Relaxed crystal structures

ZnGeBiAs (I212121), relaxed in r2SCAN+rVV10:
{"group": "I2_12_12_1", "cell": {"a": 6.007, "b": 5.86, "c": 11.982}, "sites": [["Zn", "4c", 0, 0.25, 0.3512], ["Ge", "4c", 0, 0.25, 0.8685], ["As", "4a", 0.2616, 0, 0.25], ["Bi", "4b", 0.25, 0.5239, 0]]}
